Relaxed structures from a DFT study of the fcc Cu(111) / one sheet of graphene / hcp Ru(0001) junction

They can include metastable forms and reference structures, such as a clean host or a free molecule. Learned potentials proposed many of the starting structures, and made any amorphous part.

The stack (C32Cu80Ru65), relaxed in r2SCAN+rVV10 under constraints:
177
Lattice="9.897 0 0 -4.9485 8.571 0 0 0 36" pbc="T T F"
Cu 0 1.428 6.5
Cu 2.474 1.428 6.5
Cu 4.948 1.428 6.5
Cu 7.423 1.428 6.5
Cu -1.237 3.571 6.5
Cu 1.237 3.571 6.5
Cu 3.711 3.571 6.5
Cu 6.186 3.571 6.5
Cu -2.474 5.714 6.5
Cu 0 5.714 6.5
Cu 2.474 5.714 6.5
Cu 4.948 5.714 6.5
Cu -3.711 7.857 6.5
Cu -1.237 7.857 6.5
Cu 1.237 7.857 6.5
Cu 3.711 7.857 6.5
Cu 1.237 0.714 8.58
Cu 3.711 0.714 8.58
Cu 6.186 0.714 8.58
Cu 8.66 0.714 8.58
Cu 0 2.857 8.58
Cu 2.474 2.857 8.58
Cu 4.948 2.857 8.58
Cu 7.423 2.857 8.58
Cu -1.237 5 8.58
Cu 1.237 5 8.58
Cu 3.711 5 8.58
Cu 6.186 5 8.58
Cu -2.474 7.143 8.58
Cu 0 7.143 8.58
Cu 2.474 7.143 8.58
Cu 4.948 7.143 8.58
Cu 6.186 6.423 10.649
Cu -2.472 8.568 10.649
Cu 4.948 8.569 10.649
Cu -1.237 2.141 10.654
Cu 1.237 2.144 10.656
Cu 3.712 2.141 10.654
Cu 6.186 2.139 10.652
Cu -2.472 4.281 10.654
Cu 0.002 4.283 10.66
Cu 2.473 4.283 10.66
Cu 4.948 4.281 10.654
Cu -1.233 6.423 10.655
Cu 1.238 6.423 10.661
Cu 3.709 6.422 10.656
Cu 0.002 8.567 10.654
Cu 2.473 8.566 10.655
Cu 0.001 1.42 12.725
Cu 2.475 1.419 12.719
Cu 4.95 1.42 12.724
Cu 7.423 1.418 12.724
Cu -1.234 3.561 12.733
Cu 1.236 3.566 12.749
Cu 3.712 3.564 12.734
Cu 6.187 3.562 12.724
Cu -2.473 5.705 12.719
Cu 0.006 5.705 12.749
Cu 4.948 5.704 12.725
Cu -3.71 7.847 12.709
Cu -1.234 7.846 12.725
Cu 1.236 7.845 12.735
Cu 3.713 7.846 12.72
Cu 2.473 5.701 12.75
Cu 1.24 0.701 14.779
Cu 3.712 0.713 14.786
Cu 6.185 0.716 14.794
Cu 8.66 0.707 14.786
Cu -0.006 2.837 14.809
Cu 2.483 2.839 14.785
Cu 7.42 2.848 14.793
Cu 4.956 2.852 14.793
Cu -1.251 4.996 14.784
Cu 1.238 4.995 14.838
Cu 3.73 4.998 14.811
Cu 6.191 4.996 14.786
Cu -2.48 7.142 14.78
Cu 4.957 7.144 14.779
Cu -0.008 7.152 14.812
Cu 2.485 7.152 14.785
C 1.254 4.984 17.36
C 1.261 3.557 17.498
C 0.016 5.691 17.501
C 2.486 5.702 17.499
C 0.032 2.844 17.658
C 2.491 2.868 17.72
C 3.719 3.577 17.746
C -1.195 4.97 17.727
C 3.719 4.995 17.655
C 0.012 7.113 17.655
C 2.468 7.112 17.723
C 1.24 7.822 17.749
C -1.196 3.552 17.753
C 0.031 1.434 17.947
C 4.94 5.7 17.948
C -1.209 7.818 17.947
C 1.255 0.712 17.984
C 3.722 0.703 18.005
C 6.189 0.679 18
C 8.676 0.691 18.006
C 2.498 1.436 17.954
C 4.962 1.415 18.013
C 7.439 1.409 18.015
C 7.463 2.839 18.003
C 4.955 2.862 17.998
C 6.206 3.557 18.016
C 6.209 4.987 18.008
C -2.44 5.681 17.959
C -2.446 7.12 17.987
C 4.954 7.119 17.986
C -3.694 7.841 18.042
C 3.705 7.835 17.958
Ru 5.859 0.589 20.226
Ru 3.141 1.252 20.179
Ru 0.466 1.902 20.204
Ru 7.709 2.602 20.226
Ru 5.041 3.197 20.224
Ru 2.388 3.865 20.212
Ru -0.283 4.566 20.211
Ru -2.921 5.22 20.179
Ru 4.321 5.845 20.204
Ru 1.66 6.529 20.211
Ru -1.023 7.213 20.204
Ru -3.694 7.844 20.249
Ru 3.546 8.487 20.178
Ru 4.305 0.15 22.25
Ru 1.636 0.822 22.246
Ru 0.872 3.454 22.224
Ru 5.437 4.763 22.25
Ru 2.774 5.423 22.224
Ru 0.118 6.086 22.224
Ru -2.543 6.739 22.246
Ru 4.67 7.4 22.246
Ru 8.867 1.476 22.25
Ru 6.203 2.13 22.265
Ru 3.53 2.787 22.251
Ru -1.788 4.117 22.251
Ru 2.022 8.058 22.251
Ru 5.821 0.589 24.369
Ru 3.158 1.246 24.361
Ru 0.495 1.912 24.364
Ru 7.728 2.568 24.369
Ru 5.06 3.23 24.369
Ru 2.394 3.889 24.365
Ru -0.266 4.549 24.365
Ru -2.936 5.208 24.361
Ru 4.298 5.866 24.365
Ru 1.635 6.522 24.365
Ru -1.028 7.182 24.364
Ru -3.694 7.844 24.367
Ru 3.542 8.504 24.361
Ru 4.298 0.151 26.469
Ru 1.634 0.811 26.469
Ru 8.866 1.47 26.469
Ru 6.202 2.129 26.469
Ru 3.537 2.788 26.469
Ru 0.873 3.448 26.469
Ru -1.792 4.107 26.469
Ru 5.44 4.766 26.469
Ru 2.776 5.426 26.469
Ru 0.111 6.085 26.469
Ru -2.553 6.744 26.469
Ru 4.679 7.404 26.469
Ru 2.014 8.063 26.469
Ru 5.821 0.591 28.575
Ru 3.156 1.25 28.575
Ru 0.492 1.909 28.575
Ru 7.724 2.569 28.575
Ru 5.06 3.228 28.575
Ru 2.395 3.887 28.575
Ru -0.269 4.547 28.575
Ru -2.934 5.206 28.575
Ru 4.298 5.865 28.575
Ru 1.634 6.525 28.575
Ru -1.031 7.184 28.575
Ru -3.695 7.843 28.575
Ru 3.537 8.502 28.575

The stack (C32Cu80Ru65), relaxed in r2SCAN+rVV10 under constraints:
177
Lattice="9.897 0 0 -4.9485 8.571 0 0 0 36" pbc="T T F"
Cu 0 1.428 6.5
Cu 2.474 1.428 6.5
Cu 4.948 1.428 6.5
Cu 7.423 1.428 6.5
Cu -1.237 3.571 6.5
Cu 1.237 3.571 6.5
Cu 3.711 3.571 6.5
Cu 6.186 3.571 6.5
Cu -2.474 5.714 6.5
Cu 0 5.714 6.5
Cu 2.474 5.714 6.5
Cu 4.948 5.714 6.5
Cu -3.711 7.857 6.5
Cu -1.237 7.857 6.5
Cu 1.237 7.857 6.5
Cu 3.711 7.857 6.5
Cu 1.237 0.714 8.58
Cu 3.711 0.714 8.58
Cu 6.186 0.714 8.58
Cu 8.66 0.714 8.58
Cu 0 2.857 8.58
Cu 2.474 2.857 8.58
Cu 4.948 2.857 8.58
Cu 7.423 2.857 8.58
Cu -1.237 5 8.58
Cu 1.237 5 8.58
Cu 3.711 5 8.58
Cu 6.186 5 8.58
Cu -2.474 7.143 8.58
Cu 0 7.143 8.58
Cu 2.474 7.143 8.58
Cu 4.948 7.143 8.58
Cu 0 4.284 10.649
Cu 2.474 4.282 10.649
Cu 4.948 4.283 10.649
Cu 1.236 6.427 10.649
Cu 3.712 6.426 10.649
Cu 2.474 8.568 10.649
Cu -1.234 2.138 10.65
Cu 1.24 2.136 10.66
Cu 3.708 2.137 10.659
Cu 6.182 2.139 10.651
Cu -2.474 4.287 10.65
Cu -3.71 6.431 10.66
Cu -1.238 6.431 10.66
Cu -4.944 8.567 10.66
Cu -2.474 8.569 10.672
Cu -0.005 8.568 10.66
Cu 0.006 1.417 12.734
Cu 4.942 1.417 12.734
Cu 7.422 1.422 12.712
Cu -1.237 3.562 12.712
Cu 1.237 3.563 12.719
Cu 3.709 3.563 12.719
Cu 6.187 3.564 12.712
Cu -2.474 5.714 12.734
Cu 0 5.708 12.719
Cu 2.474 5.706 12.714
Cu 4.948 5.707 12.719
Cu 1.237 7.849 12.719
Cu 3.712 7.848 12.719
Cu 2.474 1.417 12.766
Cu -3.708 7.851 12.766
Cu -1.241 7.851 12.766
Cu 1.221 0.723 14.843
Cu 3.727 0.722 14.843
Cu 6.194 0.715 14.777
Cu 8.647 0.712 14.774
Cu -0.006 2.862 14.776
Cu 2.472 2.88 14.791
Cu 4.954 2.867 14.773
Cu 7.423 2.856 14.783
Cu -1.23 4.988 14.774
Cu 1.24 5 14.778
Cu 3.708 5 14.779
Cu 6.183 4.99 14.777
Cu -2.475 7.123 14.845
Cu 0.022 7.131 14.791
Cu 2.474 7.138 14.778
Cu 4.929 7.128 14.791
C 2.478 0.007 17.297
C 1.237 0.718 17.401
C 3.714 0.728 17.402
C -2.464 7.148 17.397
C 4.942 0.019 17.605
C 1.237 2.136 17.605
C -3.693 6.439 17.604
C 3.692 2.136 17.664
C 2.465 2.847 17.688
C -1.233 6.463 17.657
C 4.974 7.148 17.686
C -0.005 7.171 17.684
C -4.92 8.565 17.661
C 6.163 0.722 17.893
C 8.682 0.704 17.898
C -1.221 2.144 17.929
C 6.177 2.144 17.932
C 0.017 2.842 17.891
C 4.928 2.858 17.899
C -2.47 4.307 17.927
C -1.227 5.032 17.894
C 6.204 5.03 17.889
C 7.434 0.01 17.958
C 7.427 2.865 17.981
C -0.001 4.298 17.954
C 2.465 4.274 17.955
C 4.951 4.286 17.956
C 1.238 5.01 17.962
C 3.714 5.004 17.964
C 3.739 6.434 17.955
C 1.231 6.457 17.953
C 2.481 7.151 17.965
Ru 8.206 0.244 20.12
Ru 5.546 0.867 20.145
Ru 0.208 2.236 20.145
Ru 4.771 3.509 20.12
Ru -0.581 4.849 20.121
Ru 6.64 5.499 20.145
Ru 2.884 1.554 20.154
Ru 7.43 2.868 20.189
Ru 2.137 4.185 20.175
Ru 3.987 6.196 20.174
Ru 1.322 6.792 20.173
Ru -1.33 7.463 20.155
Ru -4.002 8.157 20.155
Ru 4.001 0.448 22.167
Ru 1.345 1.108 22.167
Ru 8.581 1.764 22.188
Ru 5.899 2.424 22.188
Ru 3.249 3.081 22.196
Ru 0.583 3.745 22.194
Ru -2.085 4.417 22.188
Ru 5.147 5.07 22.194
Ru 2.482 5.725 22.212
Ru -0.191 6.382 22.196
Ru -2.847 7.048 22.167
Ru 4.389 7.712 22.196
Ru 1.718 8.36 22.194
Ru 8.189 0.233 24.305
Ru 5.526 0.891 24.308
Ru 2.863 1.546 24.309
Ru 0.199 2.206 24.308
Ru 7.431 2.867 24.31
Ru 4.77 3.528 24.304
Ru 2.099 4.184 24.314
Ru -0.564 4.842 24.304
Ru 6.671 5.506 24.307
Ru 4.008 6.163 24.313
Ru 1.339 6.826 24.314
Ru -1.327 7.484 24.309
Ru -3.986 8.143 24.309
Ru 4.003 0.45 26.413
Ru 1.339 1.109 26.413
Ru 8.571 1.769 26.413
Ru 5.907 2.428 26.413
Ru 3.242 3.087 26.413
Ru 0.578 3.747 26.413
Ru -2.087 4.406 26.413
Ru 5.145 5.065 26.413
Ru 2.481 5.724 26.413
Ru -0.184 6.384 26.413
Ru -2.848 7.043 26.413
Ru 4.384 7.702 26.413
Ru 1.72 8.362 26.413
Ru 8.191 0.23 28.518
Ru 5.526 0.89 28.518
Ru 2.861 1.549 28.518
Ru 0.197 2.208 28.518
Ru 7.429 2.867 28.518
Ru 4.765 3.527 28.518
Ru 2.1 4.186 28.518
Ru -0.564 4.845 28.518
Ru 6.668 5.505 28.518
Ru 4.003 6.164 28.518
Ru 1.339 6.823 28.518
Ru -1.326 7.483 28.518
Ru -3.99 8.142 28.518

The stack (C32Cu80Ru65), relaxed in r2SCAN+rVV10 under constraints:
177
Lattice="9.897 0 0 -4.9485 8.571 0 0 0 36" pbc="T T F"
Cu 0 1.428 6.5
Cu 2.474 1.428 6.5
Cu 4.948 1.428 6.5
Cu 7.423 1.428 6.5
Cu -1.237 3.571 6.5
Cu 1.237 3.571 6.5
Cu 3.711 3.571 6.5
Cu 6.186 3.571 6.5
Cu -2.474 5.714 6.5
Cu 0 5.714 6.5
Cu 2.474 5.714 6.5
Cu 4.948 5.714 6.5
Cu -3.711 7.857 6.5
Cu -1.237 7.857 6.5
Cu 1.237 7.857 6.5
Cu 3.711 7.857 6.5
Cu 1.237 0.714 8.58
Cu 3.711 0.714 8.58
Cu 6.186 0.714 8.58
Cu 8.66 0.714 8.58
Cu 0 2.857 8.58
Cu 2.474 2.857 8.58
Cu 4.948 2.857 8.58
Cu 7.423 2.857 8.58
Cu -1.237 5 8.58
Cu 1.237 5 8.58
Cu 3.711 5 8.58
Cu 6.186 5 8.58
Cu -2.474 7.143 8.58
Cu 0 7.143 8.58
Cu 2.474 7.143 8.58
Cu 4.948 7.143 8.58
Cu -1.237 2.141 10.645
Cu 6.185 2.141 10.645
Cu 7.422 4.284 10.645
Cu 1.238 2.145 10.652
Cu 3.711 2.145 10.654
Cu 0.003 4.286 10.654
Cu 2.474 4.288 10.664
Cu 4.945 4.286 10.655
Cu -1.234 6.425 10.654
Cu 1.24 6.425 10.664
Cu 3.708 6.425 10.664
Cu 6.182 6.425 10.652
Cu -2.474 8.569 10.651
Cu 0.002 8.567 10.652
Cu 2.474 8.566 10.654
Cu 4.946 8.568 10.654
Cu -0.001 1.423 12.719
Cu 2.474 1.421 12.725
Cu 4.951 1.42 12.719
Cu 7.423 1.42 12.716
Cu -1.237 3.564 12.716
Cu 1.24 3.568 12.743
Cu 3.708 3.568 12.745
Cu 6.185 3.563 12.716
Cu -2.476 5.703 12.719
Cu 0.005 5.707 12.745
Cu 4.942 5.706 12.743
Cu -3.712 7.848 12.725
Cu -1.237 7.848 12.725
Cu 1.239 7.844 12.742
Cu 3.709 7.844 12.745
Cu 2.474 5.706 12.778
Cu 7.422 0.005 14.797
Cu 1.236 2.118 14.792
Cu 3.717 2.115 14.791
Cu 6.187 2.128 14.786
Cu 8.659 2.129 14.786
Cu -0.016 4.26 14.797
Cu 2.473 4.252 14.846
Cu 4.966 4.262 14.798
Cu 7.422 4.268 14.786
Cu -3.703 6.417 14.792
Cu -1.251 6.415 14.79
Cu 1.222 6.423 14.846
Cu 3.727 6.423 14.847
Cu -4.94 8.567 14.79
Cu -2.474 8.556 14.804
Cu -0.008 8.561 14.792
C 2.48 5.715 17.349
C 2.486 4.286 17.449
C 1.24 6.424 17.456
C 3.715 6.435 17.452
C 4.943 5.726 17.648
C 1.258 3.576 17.651
C 3.717 3.599 17.698
C 0.028 4.284 17.732
C 4.945 4.307 17.725
C 0.03 5.701 17.707
C 1.239 7.843 17.653
C 3.693 7.843 17.709
C 2.467 8.554 17.733
C 1.257 2.166 17.929
C 3.724 2.168 17.933
C -1.214 6.411 17.94
C 6.165 6.43 17.932
C 0.018 8.549 17.932
C 4.93 8.566 17.939
C 2.48 0.001 18.021
C 0.004 1.423 17.996
C 2.48 1.443 17.967
C 4.949 1.435 17.994
C 7.415 1.411 17.993
C -1.233 2.14 18.003
C 6.188 2.147 18.001
C -1.209 3.571 17.994
C 6.181 3.594 17.99
C -2.466 4.287 18.004
C -2.462 5.717 17.998
C -3.718 7.851 17.972
C -1.22 7.851 17.97
Ru 2.483 0.008 20.229
Ru -0.175 0.649 20.16
Ru 7.087 1.325 20.214
Ru 4.368 1.989 20.161
Ru 1.693 2.639 20.185
Ru -0.96 3.336 20.214
Ru 6.272 3.932 20.211
Ru 3.62 4.603 20.196
Ru 0.947 5.297 20.195
Ru -1.689 5.955 20.161
Ru 5.549 6.578 20.185
Ru 2.886 7.266 20.195
Ru 0.209 7.947 20.186
Ru 8.199 0.221 22.236
Ru 5.533 0.885 22.234
Ru 2.865 1.557 22.228
Ru 0.2 2.21 22.234
Ru 4.76 3.522 22.236
Ru 2.103 4.188 22.207
Ru -0.558 4.852 22.236
Ru 6.667 5.5 22.234
Ru 4.003 6.159 22.207
Ru 1.347 6.819 22.207
Ru -1.314 7.475 22.228
Ru -3.996 8.135 22.228
Ru 7.433 2.865 22.251
Ru -0.178 0.668 24.344
Ru 4.386 1.982 24.344
Ru 1.724 2.646 24.347
Ru 3.623 4.624 24.348
Ru 0.964 5.283 24.349
Ru -1.707 5.944 24.344
Ru 5.527 6.602 24.348
Ru 2.864 7.258 24.349
Ru 0.2 7.917 24.347
Ru 2.484 0.008 24.35
Ru 7.049 1.324 24.353
Ru -0.939 3.303 24.353
Ru 6.289 3.966 24.353
Ru 8.192 0.228 26.452
Ru 5.527 0.887 26.452
Ru 2.863 1.546 26.452
Ru 0.198 2.205 26.452
Ru 7.431 2.865 26.452
Ru 4.766 3.524 26.452
Ru 2.102 4.183 26.452
Ru -0.563 4.843 26.452
Ru 6.669 5.502 26.452
Ru 4.005 6.161 26.452
Ru 1.34 6.821 26.452
Ru -1.324 7.48 26.452
Ru -3.989 8.139 26.452
Ru 2.482 0.008 28.558
Ru -0.182 0.667 28.558
Ru 7.05 1.326 28.558
Ru 4.385 1.986 28.558
Ru 1.721 2.645 28.558
Ru -0.944 3.304 28.558
Ru 6.289 3.964 28.558
Ru 3.624 4.623 28.558
Ru 0.96 5.282 28.558
Ru -1.705 5.942 28.558
Ru 5.527 6.601 28.558
Ru 2.863 7.26 28.558
Ru 0.198 7.919 28.558

The stack (C32Cu80Ru64), relaxed in r2SCAN+rVV10 under constraints:
176
Lattice="9.897 0 0 -4.9485 8.571 0 0 0 36" pbc="T T F"
Cu 0 1.428 6.5
Cu 2.474 1.428 6.5
Cu 4.948 1.428 6.5
Cu 7.423 1.428 6.5
Cu -1.237 3.571 6.5
Cu 1.237 3.571 6.5
Cu 3.711 3.571 6.5
Cu 6.186 3.571 6.5
Cu -2.474 5.714 6.5
Cu 0 5.714 6.5
Cu 2.474 5.714 6.5
Cu 4.948 5.714 6.5
Cu -3.711 7.857 6.5
Cu -1.237 7.857 6.5
Cu 1.237 7.857 6.5
Cu 3.711 7.857 6.5
Cu 1.237 0.714 8.58
Cu 3.711 0.714 8.58
Cu 6.186 0.714 8.58
Cu 8.66 0.714 8.58
Cu 0 2.857 8.58
Cu 2.474 2.857 8.58
Cu 4.948 2.857 8.58
Cu 7.423 2.857 8.58
Cu -1.237 5 8.58
Cu 1.237 5 8.58
Cu 3.711 5 8.58
Cu 6.186 5 8.58
Cu -2.474 7.143 8.58
Cu 0 7.143 8.58
Cu 2.474 7.143 8.58
Cu 4.948 7.143 8.58
Cu 1.236 2.14 10.656
Cu 3.711 2.139 10.653
Cu 6.185 2.14 10.653
Cu 8.66 2.141 10.655
Cu -2.473 4.283 10.657
Cu -0.001 4.282 10.657
Cu 2.473 4.281 10.655
Cu 4.948 4.282 10.652
Cu -3.71 6.425 10.655
Cu -1.238 6.424 10.657
Cu 1.236 6.424 10.654
Cu 3.711 6.424 10.65
Cu -4.948 8.569 10.655
Cu -2.474 8.567 10.655
Cu -0.001 8.567 10.654
Cu 2.474 8.568 10.65
Cu -0.002 1.422 12.732
Cu 2.473 1.42 12.727
Cu 4.947 1.419 12.727
Cu 7.421 1.418 12.722
Cu -1.236 3.563 12.738
Cu 1.235 3.561 12.734
Cu 3.711 3.562 12.726
Cu 6.184 3.563 12.725
Cu -2.474 5.706 12.737
Cu -0.002 5.705 12.733
Cu 2.474 5.705 12.724
Cu 4.947 5.706 12.722
Cu -3.711 7.847 12.729
Cu -1.24 7.848 12.733
Cu 1.237 7.848 12.723
Cu 3.711 7.847 12.719
Cu 1.235 0.714 14.791
Cu 3.708 0.716 14.795
Cu 6.182 0.71 14.791
Cu 8.656 0.706 14.788
Cu 7.415 2.847 14.784
Cu 0 2.852 14.816
Cu 2.477 2.855 14.793
Cu 4.946 2.853 14.796
Cu -1.237 4.998 14.804
Cu 1.243 5 14.79
Cu 3.712 4.997 14.792
Cu 6.178 4.995 14.786
Cu -2.48 7.145 14.812
Cu 0.003 7.146 14.789
Cu 2.475 7.141 14.79
Cu 4.943 7.141 14.789
C -1.212 3.556 17.696
C -1.228 4.976 17.656
C -2.466 5.685 17.695
C -2.478 7.11 17.75
C 0.011 2.86 17.765
C -0.011 5.697 17.775
C -0.025 7.118 17.848
C -1.254 7.825 17.818
C 0.008 1.432 17.949
C 7.455 2.847 17.873
C 1.232 3.57 17.856
C 6.212 3.553 17.913
C 1.225 4.99 17.886
C 6.212 4.973 17.865
C 1.231 0.706 17.989
C 3.696 0.686 17.983
C 6.181 0.694 18.002
C 8.665 0.707 17.97
C 2.471 1.415 17.991
C 4.945 1.409 18.01
C 7.436 1.423 17.975
C 4.963 2.838 18.018
C 2.472 2.858 17.997
C 3.714 3.56 18.006
C 3.721 4.988 18.006
C 2.461 5.707 17.995
C 4.959 5.688 17.976
C 2.464 7.126 17.993
C 4.957 7.124 17.975
C -3.707 7.824 17.954
C 1.217 7.844 17.978
C 3.711 7.844 18.015
Ru 5.961 0.005 20.192
Ru 3.294 0.646 20.22
Ru 0.594 1.284 20.185
Ru 7.779 1.96 20.184
Ru 5.139 2.673 20.236
Ru 2.481 3.236 20.223
Ru 6.99 4.656 20.174
Ru 4.407 5.282 20.199
Ru 1.788 5.916 20.169
Ru -0.882 6.633 20.187
Ru -3.584 7.292 20.213
Ru 3.641 7.913 20.239
Ru 8.971 0.907 22.224
Ru 6.295 1.555 22.246
Ru 0.926 2.887 22.204
Ru -1.65 3.545 22.185
Ru 5.542 4.188 22.243
Ru 2.857 4.83 22.229
Ru 0.207 5.462 22.196
Ru -2.433 6.149 22.206
Ru 4.788 6.818 22.245
Ru 2.116 7.469 22.24
Ru -0.528 8.132 22.242
Ru 1.754 0.213 22.251
Ru 3.64 2.188 22.251
Ru 5.931 0.007 24.344
Ru 3.263 0.661 24.349
Ru 0.594 1.332 24.339
Ru 7.833 1.996 24.341
Ru 2.489 3.302 24.35
Ru -0.169 3.963 24.322
Ru 7.079 4.622 24.343
Ru 4.393 5.277 24.339
Ru 1.728 5.93 24.344
Ru -0.923 6.591 24.348
Ru -3.587 7.249 24.344
Ru 3.639 7.923 24.343
Ru 5.166 2.645 24.351
Ru 1.736 0.225 26.446
Ru 8.969 0.885 26.446
Ru 6.304 1.544 26.446
Ru 3.64 2.203 26.446
Ru 0.975 2.863 26.446
Ru -1.69 3.522 26.446
Ru 5.543 4.181 26.446
Ru 2.878 4.84 26.446
Ru 0.214 5.5 26.446
Ru -2.451 6.159 26.446
Ru 4.782 6.818 26.446
Ru 2.117 7.478 26.446
Ru -0.548 8.137 26.446
Ru 5.923 0.006 28.552
Ru 3.259 0.665 28.552
Ru 0.594 1.324 28.552
Ru 7.827 1.983 28.552
Ru 5.162 2.643 28.552
Ru 2.498 3.302 28.552
Ru -0.167 3.961 28.552
Ru 7.065 4.621 28.552
Ru 4.401 5.28 28.552
Ru 1.736 5.939 28.552
Ru -0.928 6.599 28.552
Ru -3.593 7.258 28.552
Ru 3.64 7.917 28.552

The stack (C32Cu79Ru65), relaxed in r2SCAN+rVV10 under constraints:
176
Lattice="9.897 0 0 -4.9485 8.571 0 0 0 36" pbc="T T F"
Cu 0 1.428 6.5
Cu 2.474 1.428 6.5
Cu 4.948 1.428 6.5
Cu 7.423 1.428 6.5
Cu -1.237 3.571 6.5
Cu 1.237 3.571 6.5
Cu 3.711 3.571 6.5
Cu 6.186 3.571 6.5
Cu -2.474 5.714 6.5
Cu 0 5.714 6.5
Cu 2.474 5.714 6.5
Cu 4.948 5.714 6.5
Cu -3.711 7.857 6.5
Cu -1.237 7.857 6.5
Cu 1.237 7.857 6.5
Cu 3.711 7.857 6.5
Cu 1.237 0.714 8.58
Cu 3.711 0.714 8.58
Cu 6.186 0.714 8.58
Cu 8.66 0.714 8.58
Cu 0 2.857 8.58
Cu 2.474 2.857 8.58
Cu 4.948 2.857 8.58
Cu 7.423 2.857 8.58
Cu -1.237 5 8.58
Cu 1.237 5 8.58
Cu 3.711 5 8.58
Cu 6.186 5 8.58
Cu -2.474 7.143 8.58
Cu 0 7.143 8.58
Cu 2.474 7.143 8.58
Cu 4.948 7.143 8.58
Cu 4.948 0 10.645
Cu 3.713 2.137 10.646
Cu 4.953 4.278 10.648
Cu -3.707 6.42 10.649
Cu -2.476 8.567 10.639
Cu -0.003 0.004 10.65
Cu 7.422 0.003 10.653
Cu 1.229 2.138 10.654
Cu 6.192 2.141 10.666
Cu 8.657 2.144 10.676
Cu -0.006 4.277 10.663
Cu 2.469 4.276 10.653
Cu 7.426 4.276 10.673
Cu -1.241 6.419 10.651
Cu 1.229 6.422 10.652
Cu 3.712 6.428 10.65
Cu 2.471 1.419 12.7
Cu 4.96 1.428 12.722
Cu 1.219 3.553 12.74
Cu 3.718 3.561 12.705
Cu -0.018 5.694 12.736
Cu 2.47 5.703 12.698
Cu 4.955 5.7 12.707
Cu -1.24 7.849 12.698
Cu -3.715 7.851 12.692
Cu 1.235 7.854 12.706
Cu 3.707 7.864 12.72
Cu -0.02 1.431 12.759
Cu 7.429 1.44 12.785
Cu -1.252 3.554 12.814
Cu 6.206 3.557 12.768
Cu -2.473 5.687 12.751
Cu 1.252 0.706 14.75
Cu 3.706 4.996 14.748
Cu 2.467 7.131 14.749
Cu 4.947 7.137 14.742
Cu -2.481 7.155 14.745
Cu 3.717 0.713 14.764
Cu 6.181 0.706 14.764
Cu 8.654 0.686 14.845
Cu 2.496 2.851 14.757
Cu 4.96 2.853 14.764
Cu -1.248 5 14.848
Cu 1.249 5.005 14.757
Cu 6.158 5 14.796
Cu -0.004 7.147 14.756
Cu 0.009 2.847 14.853
C -1.366 3.562 17.087
C 7.301 2.841 17.219
C -0.118 2.851 17.198
C -1.371 4.993 17.25
C 8.544 0.703 17.342
C -0.121 1.424 17.355
C 7.31 1.421 17.357
C 6.068 3.551 17.376
C 6.061 4.977 17.447
C -2.607 5.681 17.488
C -0.147 5.698 17.517
C 1.078 3.569 17.575
C 1.084 4.984 17.614
C 1.087 0.737 17.749
C 6.089 0.708 17.683
C 4.859 2.846 17.722
C 3.593 7.872 17.746
C 2.335 1.431 17.811
C 4.844 1.422 17.774
C 2.336 2.865 17.774
C 3.589 3.558 17.81
C 3.591 4.989 17.818
C 2.331 5.702 17.824
C 4.837 5.686 17.786
C -2.614 7.111 17.758
C -0.143 7.109 17.775
C 2.348 7.133 17.794
C 4.817 7.138 17.8
C -1.371 7.835 17.812
C -3.839 7.85 17.802
C 1.113 7.851 17.794
C 3.588 0.706 17.868
Ru 6.314 0.071 19.959
Ru 0.966 1.316 19.989
Ru 8.21 2.049 20.015
Ru 5.526 2.713 19.998
Ru 2.887 3.32 19.98
Ru 0.248 3.984 19.978
Ru -2.426 4.667 20.013
Ru 4.808 5.335 20.011
Ru 2.132 5.965 20.021
Ru -0.5 6.648 19.997
Ru -3.176 7.285 19.975
Ru 4.006 7.965 19.981
Ru 3.648 0.706 20.053
Ru 9.355 0.925 22.023
Ru 6.699 1.598 22.037
Ru 1.355 2.896 22.036
Ru -1.287 3.568 22.011
Ru 5.941 4.222 22.028
Ru 3.265 4.875 22.041
Ru 0.604 5.535 22.031
Ru -2.05 6.191 22.044
Ru 5.184 6.859 22.036
Ru 2.512 7.536 22.028
Ru -0.145 8.175 22.048
Ru 2.124 0.264 22.053
Ru 4.04 2.249 22.052
Ru 6.322 0.049 24.152
Ru 3.653 0.705 24.162
Ru 0.986 1.364 24.156
Ru 8.222 2.027 24.156
Ru 5.558 2.685 24.159
Ru 2.887 3.343 24.151
Ru 0.229 4.002 24.156
Ru -2.436 4.661 24.158
Ru 4.792 5.32 24.154
Ru 2.131 5.984 24.154
Ru -0.53 6.639 24.157
Ru -3.199 7.295 24.152
Ru 4.035 7.956 24.151
Ru 2.129 0.266 26.259
Ru 9.362 0.925 26.259
Ru 6.697 1.585 26.259
Ru 4.032 2.244 26.259
Ru 1.368 2.903 26.259
Ru -1.297 3.563 26.259
Ru 5.936 4.222 26.259
Ru 3.271 4.881 26.259
Ru 0.607 5.541 26.259
Ru -2.058 6.2 26.259
Ru 5.174 6.859 26.259
Ru 2.51 7.519 26.259
Ru -0.155 8.178 26.259
Ru 6.316 0.046 28.365
Ru 3.652 0.706 28.365
Ru 0.987 1.365 28.365
Ru 8.22 2.024 28.365
Ru 5.555 2.684 28.365
Ru 2.89 3.343 28.365
Ru 0.226 4.002 28.365
Ru -2.439 4.662 28.365
Ru 4.794 5.321 28.365
Ru 2.129 5.98 28.365
Ru -0.535 6.639 28.365
Ru -3.2 7.299 28.365
Ru 4.032 7.958 28.365
